Relaxed structures from a DFT study of Sb on Si's site at the perfect screw dislocation in Si (Fd-3m)

They can include metastable forms and reference structures, such as a clean host or a free molecule. Learned potentials proposed many of the starting structures, and made any amorphous part.

The defect in the dipole's cell (SbSi575, charge -1), relaxed in r2SCAN:
576
Lattice="20.3435 -18.8596 1.9249 19.8426 18.8596 -1.9245 0 0 15.3992" pbc="T T T"
Si 28.89 9.817 -0.951
Si 13.29 8.965 -0.69
Si 26.656 9.077 -0.731
Si 13.281 6.61 -0.624
Si 15.512 9.766 -0.552
Si 24.416 13.01 -0.574
Si 17.766 5.875 -0.461
Si 24.438 5.927 -0.53
Si 19.984 6.681 -0.45
Si 19.978 9.037 -0.492
Si 22.199 9.843 -0.535
Si 15.517 12.122 -0.521
Si 22.195 12.202 -0.484
Si 17.733 12.929 -0.444
Si 17.791 3.521 -0.321
Si 17.714 15.284 -0.311
Si 19.922 16.104 -0.29
Si 13.567 -0.451 0.049
Si 15.732 0.365 -0.03
Si 39.058 0.384 0.016
Si 19.85 18.455 -0.039
Si 5.594 0.446 0.083
Si 28.787 0.532 0.287
Si 24.599 -3.516 0.362
Si 13.501 -2.81 0.359
Si 5.482 2.79 0.361
Si 34.519 3.468 0.402
Si 26.805 -2.699 0.461
Si 32.3 2.644 0.529
Si 11.316 -3.699 0.645
Si 7.714 3.512 0.608
Si 11.304 -6.018 0.721
Si 7.708 5.887 0.7
Si 29.14 -6.676 0.813
Si 30.015 6.671 0.856
Si 30.02 9.03 0.927
Si 9.053 -6.685 1.045
Si 9.924 6.655 1.047
Si 9.927 9.021 0.962
Si 31.446 -3.605 1.114
Si 31.371 -5.96 1.165
Si 27.748 3.691 1.243
Si 27.761 6.009 1.172
Si 12.164 9.759 1.192
Si 25.548 9.85 1.241
Si 14.412 5.845 1.346
Si 25.547 12.214 1.301
Si 6.765 -2.661 1.377
Si 12.202 2.682 1.351
Si 16.635 6.644 1.44
Si 23.325 6.707 1.406
Si 16.633 8.999 1.39
Si 23.321 9.064 1.373
Si 18.853 9.803 1.432
Si 14.399 12.902 1.395
Si 4.548 -3.487 1.501
Si 33.627 -2.81 1.52
Si 25.565 2.796 1.528
Si 14.424 3.487 1.493
Si 21.106 5.903 1.482
Si 18.848 12.158 1.476
Si 21.064 12.967 1.464
Si 10.282 -0.547 1.604
Si 18.915 2.735 1.637
Si 21.126 3.547 1.614
Si 21.037 15.32 1.606
Si 33.466 -0.469 1.818
Si 25.493 0.436 1.838
Si 23.328 -0.381 1.911
Si 2.197 0.417 1.91
Si 12.401 0.357 1.883
Si 18.985 0.385 1.902
Si 35.695 0.352 1.92
Si 16.778 -0.431 1.953
Si 6.672 -0.337 2.03
Si 19.151 -16.125 2.189
Si 21.362 -15.308 2.207
Si 21.264 -3.542 2.197
Si 16.826 -2.784 2.182
Si 23.473 -2.724 2.237
Si 21.34 -12.953 2.335
Si 19.081 -6.702 2.335
Si 21.298 -5.896 2.341
Si 14.615 -3.588 2.289
Si 35.648 2.698 2.278
Si 4.356 3.579 2.287
Si 16.875 -12.222 2.379
Si 23.559 -12.151 2.407
Si 16.869 -9.864 2.427
Si 23.554 -9.795 2.434
Si 19.09 -9.059 2.38
Si 14.628 -5.943 2.42
Si 14.652 -13.027 2.473
Si 25.764 -6.643 2.495
Si 27.844 -3.547 2.501
Si 10.153 -2.77 2.513
Si 12.411 -9.089 2.627
Si 25.774 -8.996 2.568
Si 12.413 -6.74 2.632
Si 31.156 3.481 2.573
Si 28.004 -5.898 2.679
Si 8.81 2.87 2.655
Si 31.15 5.847 2.708
Si 28.777 0.581 2.817
Si 8.707 0.564 2.932
Si 28.893 9.829 2.904
Si 7.935 -5.866 3.035
Si 11.059 5.853 3.041
Si 32.526 -6.748 3.107
Si 28.898 2.885 3.088
Si 26.663 9.073 3.146
Si 7.946 -3.497 3.155
Sb 30.243 -2.763 3.223
Si 11.059 3.486 3.184
Si 13.285 6.635 3.23
Si 26.662 6.716 3.16
Si 13.284 8.997 3.166
Si 24.44 5.931 3.328
Si 15.512 9.776 3.3
Si 22.197 9.837 3.313
Si 15.513 12.131 3.334
Si 24.413 13 3.264
Si 34.733 -3.606 3.449
Si 17.759 5.867 3.387
Si 19.979 6.675 3.396
Si 19.976 9.031 3.355
Si 22.193 12.194 3.363
Si 17.73 12.937 3.409
Si 3.401 -2.717 3.482
Si 15.563 2.699 3.474
Si 17.78 3.512 3.524
Si 24.454 3.576 3.454
Si 17.707 15.292 3.544
Si 36.941 -2.789 3.553
Si 22.244 2.766 3.56
Si 19.915 16.107 3.564
Si 26.756 -0.34 3.714
Si 3.241 -0.377 3.825
Si 36.875 -0.436 3.793
Si 15.603 0.357 3.828
Si 22.288 0.416 3.827
Si 39.081 0.384 3.84
Si 19.832 18.457 3.835
Si 13.377 -0.458 3.93
Si 20.098 -0.404 3.855
Si 5.405 0.441 3.901
Si 32.529 0.381 3.877
Si 22.49 -16.092 4.105
Si 18.024 -15.349 4.147
Si 17.945 -3.57 4.122
Si 20.154 -2.755 4.096
Si 24.606 -3.492 4.229
Si 13.487 -2.802 4.208
Si 5.467 2.799 4.212
Si 18 -12.991 4.283
Si 24.684 -12.927 4.335
Si 20.22 -12.182 4.27
Si 20.214 -9.824 4.307
Si 22.436 -9.02 4.346
Si 15.75 -6.727 4.333
Si 22.429 -6.661 4.291
Si 17.967 -5.925 4.254
Si 30.371 -0.359 4.252
Si 34.525 3.498 4.266
Si 13.536 -12.241 4.443
Si 15.752 -9.083 4.368
Si 24.652 -5.855 4.384
Si 26.818 -2.668 4.352
Si 32.304 2.701 4.418
Si 26.908 -12.146 4.503
Si 13.534 -9.888 4.507
Si 26.91 -9.791 4.512
Si 11.256 -3.524 4.459
Si 7.653 3.687 4.494
Si 11.263 -5.899 4.557
Si 7.668 6.007 4.565
Si 29.146 -6.676 4.681
Si 30.019 6.653 4.699
Si 29.142 -9.038 4.757
Si 9.932 9.031 4.815
Si 30.017 9.016 4.771
Si 9.049 -6.668 4.903
Si 9.921 6.671 4.892
Si 31.411 -6.05 5.028
Si 27.802 5.89 5.04
Si 27.808 3.515 5.138
Si 12.166 9.767 5.072
Si 25.534 9.872 5.089
Si 6.774 -2.693 5.197
Si 12.212 2.652 5.228
Si 14.411 5.833 5.193
Si 16.634 8.997 5.239
Si 23.316 9.065 5.224
Si 25.533 12.226 5.154
Si 31.532 -3.748 5.253
Si 4.555 -3.503 5.338
Si 14.432 3.471 5.346
Si 21.099 5.905 5.331
Si 16.634 6.639 5.289
Si 23.316 6.709 5.256
Si 18.855 9.803 5.281
Si 18.854 12.16 5.323
Si 14.399 12.907 5.257
Si 21.072 12.971 5.312
Si 33.677 -2.805 5.406
Si 25.578 2.786 5.38
Si 8.687 0.535 5.453
Si 18.906 2.735 5.482
Si 21.118 3.551 5.46
Si 21.048 15.327 5.451
Si 6.569 -0.37 5.735
Si 33.672 -0.449 5.718
Si 18.965 0.384 5.727
Si 25.682 0.442 5.662
Si 16.775 -0.435 5.755
Si 23.456 -0.375 5.756
Si 2.195 0.416 5.809
Si 35.838 0.364 5.779
Si 12.298 0.325 5.876
Si 19.16 -16.126 6.034
Si 16.819 -2.785 6.022
Si 21.372 -15.314 6.052
Si 14.61 -3.594 6.134
Si 21.275 -3.531 6.056
Si 23.488 -2.717 6.105
Si 35.674 2.703 6.123
Si 4.353 3.577 6.142
Si 21.349 -12.958 6.183
Si 16.881 -12.209 6.232
Si 19.094 -9.05 6.233
Si 19.087 -6.694 6.188
Si 21.306 -5.887 6.194
Si 14.66 -13.008 6.335
Si 23.568 -12.153 6.257
Si 16.874 -9.853 6.279
Si 23.561 -9.796 6.284
Si 25.781 -6.651 6.345
Si 14.627 -5.948 6.261
Si 12.404 -9.088 6.45
Si 25.79 -9.014 6.413
Si 12.404 -6.731 6.434
Si 28.008 -3.502 6.374
Si 8.818 2.758 6.36
Si 28.007 -5.866 6.534
Si 10.161 -2.88 6.505
Si 31.127 3.489 6.455
Si 31.134 5.856 6.569
Si 30.378 -0.554 6.731
Si 28.89 9.816 6.748
Si 10.264 -0.574 6.781
Si 7.919 -5.861 6.893
Si 11.042 5.848 6.883
Si 32.521 -6.739 7.015
Si 7.915 -3.496 7.032
Si 30.248 -2.869 6.964
Si 11.027 3.48 7.005
Si 26.652 6.727 6.964
Si 13.292 8.961 7.013
Si 26.657 9.075 6.969
Si 28.917 2.76 7.083
Si 13.282 6.607 7.075
Si 15.513 9.767 7.149
Si 24.417 13.01 7.125
Si 17.766 5.874 7.238
Si 24.439 5.926 7.169
Si 19.984 6.681 7.249
Si 19.979 9.037 7.207
Si 22.2 9.844 7.165
Si 15.518 12.124 7.184
Si 22.196 12.202 7.216
Si 34.756 -3.6 7.331
Si 3.42 -2.719 7.324
Si 15.58 2.705 7.332
Si 24.449 3.57 7.299
Si 17.735 12.93 7.258
Si 36.954 -2.784 7.425
Si 22.237 2.766 7.4
Si 17.791 3.521 7.378
Si 17.725 15.284 7.398
Si 19.929 16.105 7.413
Si 32.419 0.334 7.594
Si 22.282 0.414 7.631
Si 13.566 -0.451 7.748
Si 3.371 -0.376 7.683
Si 20.076 -0.404 7.681
Si 26.667 -0.373 7.705
Si 36.879 -0.435 7.694
Si 15.732 0.364 7.669
Si 39.066 0.388 7.715
Si 19.854 18.456 7.662
Si 5.594 0.445 7.782
Si 20.145 -2.754 7.944
Si 22.485 -16.09 7.966
Si 18.04 -15.337 7.993
Si 17.934 -3.565 7.969
Si 28.776 0.547 8.017
Si 18.01 -12.984 8.131
Si 20.228 -12.178 8.116
Si 22.432 -6.663 8.14
Si 17.96 -5.921 8.103
Si 24.641 -3.507 8.078
Si 13.499 -2.81 8.058
Si 5.481 2.789 8.06
Si 34.525 3.475 8.104
Si 24.686 -12.927 8.194
Si 20.219 -9.823 8.155
Si 15.747 -9.081 8.219
Si 22.439 -9.019 8.193
Si 15.741 -6.724 8.184
Si 24.655 -5.864 8.23
Si 26.864 -2.701 8.214
Si 32.305 2.657 8.236
Si 13.524 -12.227 8.298
Si 11.315 -3.699 8.344
Si 7.714 3.511 8.307
Si 26.902 -12.127 8.401
Si 13.52 -9.863 8.355
Si 26.908 -9.776 8.388
Si 11.303 -6.019 8.42
Si 7.708 5.886 8.399
Si 29.15 -6.666 8.526
Si 29.145 -9.031 8.61
Si 30.014 6.674 8.557
Si 30.019 9.032 8.627
Si 9.053 -6.685 8.744
Si 9.924 6.654 8.746
Si 9.927 9.019 8.662
Si 31.366 -5.902 8.883
Si 27.762 6.006 8.875
Si 12.164 9.76 8.889
Si 25.548 9.851 8.941
Si 31.369 -3.524 8.989
Si 12.202 2.681 9.05
Si 27.752 3.687 8.951
Si 14.413 5.841 9.044
Si 25.548 12.215 9.001
Si 6.765 -2.661 9.076
Si 16.635 6.642 9.139
Si 23.324 6.707 9.105
Si 16.634 8.997 9.089
Si 23.321 9.064 9.073
Si 18.854 9.802 9.132
Si 14.391 12.907 9.094
Si 4.549 -3.487 9.2
Si 33.602 -2.805 9.237
Si 25.566 2.793 9.228
Si 14.425 3.484 9.192
Si 21.105 5.903 9.181
Si 18.85 12.157 9.176
Si 21.065 12.967 9.164
Si 10.281 -0.547 9.303
Si 18.914 2.735 9.336
Si 21.125 3.547 9.313
Si 21.042 15.32 9.307
Si 33.492 -0.463 9.533
Si 25.497 0.433 9.537
Si 23.331 -0.382 9.611
Si 2.199 0.418 9.61
Si 12.401 0.356 9.582
Si 18.984 0.385 9.601
Si 35.711 0.359 9.622
Si 16.777 -0.43 9.652
Si 6.671 -0.337 9.73
Si 19.155 -16.121 9.89
Si 21.366 -15.304 9.906
Si 21.272 -3.541 9.897
Si 16.823 -2.783 9.881
Si 23.483 -2.725 9.937
Si 21.344 -12.949 10.035
Si 19.082 -6.701 10.034
Si 21.3 -5.895 10.04
Si 14.612 -3.588 9.988
Si 35.654 2.703 9.979
Si 4.356 3.578 9.986
Si 16.878 -12.219 10.079
Si 23.563 -12.146 10.107
Si 16.87 -9.861 10.126
Si 23.562 -9.788 10.134
Si 19.092 -9.057 10.079
Si 14.627 -5.943 10.12
Si 14.655 -13.022 10.174
Si 25.787 -6.627 10.199
Si 10.152 -2.771 10.212
Si 12.411 -9.088 10.328
Si 25.782 -8.982 10.269
Si 12.412 -6.74 10.332
Si 28.041 -3.492 10.257
Si 31.156 3.487 10.275
Si 28.024 -5.86 10.387
Si 8.81 2.869 10.354
Si 31.15 5.85 10.409
Si 28.794 0.564 10.524
Si 8.706 0.563 10.631
Si 28.892 9.83 10.605
Si 7.936 -5.865 10.735
Si 11.059 5.851 10.74
Si 32.517 -6.748 10.803
Si 28.906 2.871 10.793
Si 26.663 9.074 10.846
Si 7.945 -3.497 10.854
Si 30.249 -2.771 10.92
Si 11.059 3.485 10.883
Si 13.286 6.629 10.927
Si 26.661 6.717 10.86
Si 13.286 8.989 10.858
Si 24.439 5.932 11.027
Si 15.512 9.774 10.997
Si 22.197 9.836 11.013
Si 15.511 12.129 11.028
Si 24.413 13 10.965
Si 17.759 5.867 11.086
Si 19.979 6.675 11.096
Si 19.976 9.03 11.055
Si 22.194 12.194 11.063
Si 17.728 12.935 11.107
Si 34.729 -3.599 11.151
Si 3.404 -2.717 11.183
Si 15.563 2.699 11.175
Si 17.78 3.511 11.224
Si 24.454 3.577 11.151
Si 17.71 15.291 11.24
Si 36.939 -2.789 11.255
Si 22.243 2.767 11.258
Si 19.918 16.107 11.263
Si 26.761 -0.34 11.413
Si 3.241 -0.377 11.525
Si 36.882 -0.436 11.495
Si 15.602 0.357 11.528
Si 22.287 0.418 11.524
Si 39.086 0.384 11.542
Si 19.832 18.456 11.537
Si 13.377 -0.457 11.63
Si 20.097 -0.403 11.553
Si 5.405 0.441 11.601
Si 32.5 0.356 11.57
Si 22.491 -16.092 11.805
Si 18.028 -15.345 11.848
Si 17.942 -3.57 11.818
Si 20.151 -2.755 11.79
Si 30.379 -0.551 11.835
Si 24.627 -3.492 11.922
Si 13.486 -2.802 11.908
Si 5.467 2.798 11.911
Si 18.002 -12.989 11.983
Si 24.684 -12.928 12.034
Si 20.222 -12.18 11.969
Si 20.215 -9.823 12.006
Si 22.437 -9.018 12.044
Si 15.749 -6.726 12.032
Si 22.431 -6.66 11.989
Si 17.966 -5.925 11.952
Si 26.845 -2.671 12.031
Si 34.516 3.487 11.964
Si 13.536 -12.24 12.144
Si 15.752 -9.083 12.067
Si 24.653 -5.854 12.08
Si 32.295 2.679 12.111
Si 26.907 -12.149 12.202
Si 13.534 -9.887 12.207
Si 26.909 -9.794 12.21
Si 11.255 -3.524 12.159
Si 7.653 3.685 12.193
Si 11.263 -5.899 12.257
Si 7.668 6.005 12.264
Si 29.149 -6.687 12.374
Si 30.019 6.655 12.398
Si 29.139 -9.045 12.456
Si 9.93 9.025 12.512
Si 30.017 9.017 12.471
Si 9.049 -6.667 12.603
Si 9.92 6.667 12.592
Si 31.402 -6.027 12.712
Si 27.802 5.889 12.738
Si 31.427 -3.706 12.769
Si 27.808 3.515 12.834
Si 12.165 9.759 12.759
Si 25.533 9.874 12.788
Si 6.775 -2.693 12.898
Si 12.212 2.652 12.928
Si 14.41 5.833 12.893
Si 16.633 8.996 12.937
Si 23.316 9.065 12.924
Si 25.534 12.227 12.854
Si 14.396 12.902 12.95
Si 4.556 -3.502 13.039
Si 14.432 3.471 13.047
Si 21.098 5.906 13.03
Si 16.634 6.638 12.989
Si 23.315 6.709 12.956
Si 18.855 9.802 12.98
Si 18.852 12.159 13.021
Si 21.071 12.97 13.011
Si 33.612 -2.82 13.079
Si 25.577 2.79 13.078
Si 8.688 0.535 13.153
Si 18.906 2.736 13.182
Si 21.117 3.552 13.159
Si 21.048 15.326 13.151
Si 33.665 -0.463 13.401
Si 6.569 -0.369 13.435
Si 18.965 0.384 13.426
Si 25.679 0.446 13.354
Si 16.775 -0.434 13.455
Si 23.454 -0.373 13.453
Si 2.195 0.415 13.51
Si 35.829 0.357 13.475
Si 12.298 0.326 13.576
Si 19.161 -16.126 13.734
Si 21.269 -3.533 13.746
Si 16.819 -2.784 13.721
Si 21.372 -15.314 13.752
Si 14.61 -3.593 13.833
Si 23.479 -2.717 13.784
Si 35.67 2.697 13.82
Si 4.352 3.576 13.842
Si 21.348 -12.958 13.883
Si 16.878 -12.213 13.932
Si 19.092 -9.052 13.931
Si 19.084 -6.696 13.886
Si 21.302 -5.889 13.89
Si 14.657 -13.016 14.034
Si 23.567 -12.155 13.956
Si 16.872 -9.856 13.978
Si 23.559 -9.799 13.982
Si 25.776 -6.657 14.04
Si 14.627 -5.948 13.961
Si 12.404 -9.088 14.15
Si 25.786 -9.019 14.111
Si 12.404 -6.73 14.134
Si 27.993 -3.512 14.061
Si 8.818 2.758 14.06
Si 31.124 3.482 14.148
Si 28 -5.875 14.222
Si 10.162 -2.88 14.206
Si 31.133 5.851 14.265
Si 30.365 -0.573 14.358
Si 10.264 -0.574 14.481
Si 7.919 -5.861 14.594
Si 30.241 -2.883 14.581
Si 11.042 5.848 14.583
Si 32.522 -6.752 14.682
Si 7.916 -3.496 14.733
Si 11.027 3.48 14.705
Si 26.651 6.729 14.661
Si 28.914 2.756 14.778
Si 34.74 -3.605 14.992
Si 3.42 -2.719 15.024
Si 15.58 2.707 15.033
Si 24.448 3.572 14.997
Si 36.942 -2.788 15.109
Si 22.236 2.767 15.099
Si 32.397 0.32 15.268
Si 22.281 0.415 15.329
Si 3.371 -0.376 15.383
Si 20.075 -0.404 15.38
Si 26.659 -0.361 15.399
Si 36.87 -0.44 15.39
Si 20.145 -2.755 15.639
Si 22.484 -16.091 15.666
Si 18.036 -15.341 15.692
Si 17.934 -3.565 15.668
Si 18.007 -12.987 15.83
Si 20.225 -12.181 15.815
Si 22.423 -6.668 15.837
Si 17.959 -5.922 15.803
Si 24.684 -12.929 15.893
Si 20.214 -9.827 15.854
Si 15.747 -9.082 15.918
Si 22.434 -9.024 15.891
Si 15.741 -6.725 15.884
Si 24.644 -5.873 15.923
Si 13.522 -12.23 15.996
Si 26.901 -12.131 16.1
Si 13.52 -9.866 16.054
Si 26.905 -9.781 16.086
Si 29.142 -9.04 16.308
